Relaxed structures: Fm-3m Ag(111) on Fm-3m YH2(111)

7 cells of Ag(111) on 4 of YH2(111), with [3-1-2] along [10-1]; the film is strained by −3.9% and −3.9% in the plane and +3.2% along its normal. The learned potential PET-MAD placed the film on the substrate, for up to three pairs of terminations. DFT then relaxed up to 6 Å on each side of the interface, with the rest of the substrate held and the rest of the film rigid, and the same atoms of each slab alone.

The interface (Ag35H32Y16), relaxed in r2SCAN+rVV10:
83
Lattice="7.342 0 0 -3.671 6.3584 0 0 0 35.84" pbc="T T F"
H -0.007 2.123 6.677
H 3.664 2.123 6.677
H -1.843 5.302 6.677
H 1.828 5.302 6.677
Y 1.827 3.175 7.606
Y 5.498 3.175 7.606
Y -0.009 6.354 7.606
Y 3.662 6.354 7.606
H 1.821 1.056 8.287
H 5.492 1.056 8.287
H -0.014 4.236 8.287
H 3.657 4.236 8.287
H 1.827 3.178 9.801
H 5.498 3.178 9.801
H -0.009 6.357 9.801
H 3.662 6.357 9.801
Y 1.827 1.057 10.573
Y 5.498 1.057 10.573
Y -0.009 4.236 10.573
Y 3.662 4.236 10.573
H -0.008 2.118 11.317
H 3.663 2.118 11.317
H -1.843 5.298 11.317
H 1.827 5.298 11.317
H 1.822 1.058 12.832
H 5.5 1.058 12.832
H -0.01 4.237 12.823
H 3.66 4.241 12.833
Y -0.008 2.128 13.538
Y 3.661 2.115 13.533
Y -1.835 5.295 13.536
Y 1.815 5.294 13.537
H 3.659 0.007 14.36
H 1.833 3.176 14.36
H 5.489 3.176 14.35
H 3.661 6.357 14.351
H -0.004 2.134 15.793
H 3.656 2.112 15.802
H -1.828 5.295 15.792
H 1.806 5.292 15.794
H 5.494 1.059 16.647
Y 1.826 3.192 16.627
Y 5.502 3.175 16.605
H 3.665 4.237 16.588
Y -0.015 6.351 16.626
Y 3.658 6.358 16.617
H 1.825 1.063 16.685
H -0.016 4.236 16.876
Ag -0.233 4.219 19.238
Ag -0.767 1.517 19.308
Ag 2.358 5.14 19.29
Ag 4.42 3.327 19.423
Ag -2.302 6.01 19.351
Ag 3.978 0.623 19.522
Ag 1.84 2.358 19.503
Ag 0.251 2.696 21.848
Ag -1.828 4.511 21.834
Ag 0.79 5.407 21.848
Ag 3.408 6.327 21.807
Ag 2.356 0.867 21.913
Ag 4.99 1.794 21.897
Ag 2.88 3.609 21.881
Ag 5.502 0.249 24.295
Ag 0.782 1.158 24.295
Ag 3.404 2.066 24.295
Ag -1.315 2.974 24.295
Ag 1.307 3.883 24.295
Ag 3.929 4.791 24.295
Ag -0.791 5.699 24.295
Ag 3.934 0.552 26.715
Ag -0.786 1.46 26.715
Ag 1.836 2.368 26.715
Ag 4.458 3.277 26.715
Ag -0.261 4.185 26.715
Ag 2.361 5.093 26.715
Ag -2.359 6.002 26.715
Ag 2.361 0.855 29.165
Ag 4.983 1.763 29.165
Ag 0.263 2.671 29.165
Ag 2.885 3.58 29.165
Ag -1.835 4.488 29.165
Ag 0.787 5.396 29.165
Ag 3.409 6.305 29.165

The strained slab of Fm-3m Ag(111) alone (Ag35), relaxed in r2SCAN+rVV10:
35
Lattice="7.342 0 0 -3.671 6.3584 0 0 0 23.04" pbc="T T F"
Ag 3.921 0.587 6.65
Ag -0.798 1.496 6.65
Ag 1.824 2.404 6.65
Ag 4.446 3.312 6.65
Ag -0.274 4.221 6.65
Ag 2.348 5.129 6.65
Ag -2.372 6.037 6.65
Ag 2.348 0.892 9.1
Ag 4.97 1.8 9.1
Ag 0.25 2.708 9.1
Ag 2.873 3.617 9.1
Ag -1.847 4.525 9.1
Ag 0.775 5.433 9.1
Ag 3.397 6.342 9.1
Ag 5.493 0.288 11.52
Ag 0.773 1.196 11.52
Ag 3.395 2.105 11.52
Ag -1.325 3.013 11.52
Ag 1.297 3.921 11.52
Ag 3.92 4.83 11.52
Ag -0.8 5.738 11.52
Ag 3.925 0.591 13.94
Ag -0.795 1.499 13.94
Ag 1.827 2.407 13.94
Ag 4.449 3.315 13.94
Ag -0.271 4.224 13.94
Ag 2.351 5.132 13.94
Ag -2.369 6.041 13.94
Ag 2.351 0.893 16.39
Ag 4.973 1.802 16.39
Ag 0.253 2.71 16.39
Ag 2.876 3.618 16.39
Ag -1.844 4.527 16.39
Ag 0.778 5.435 16.39
Ag 3.4 6.344 16.39
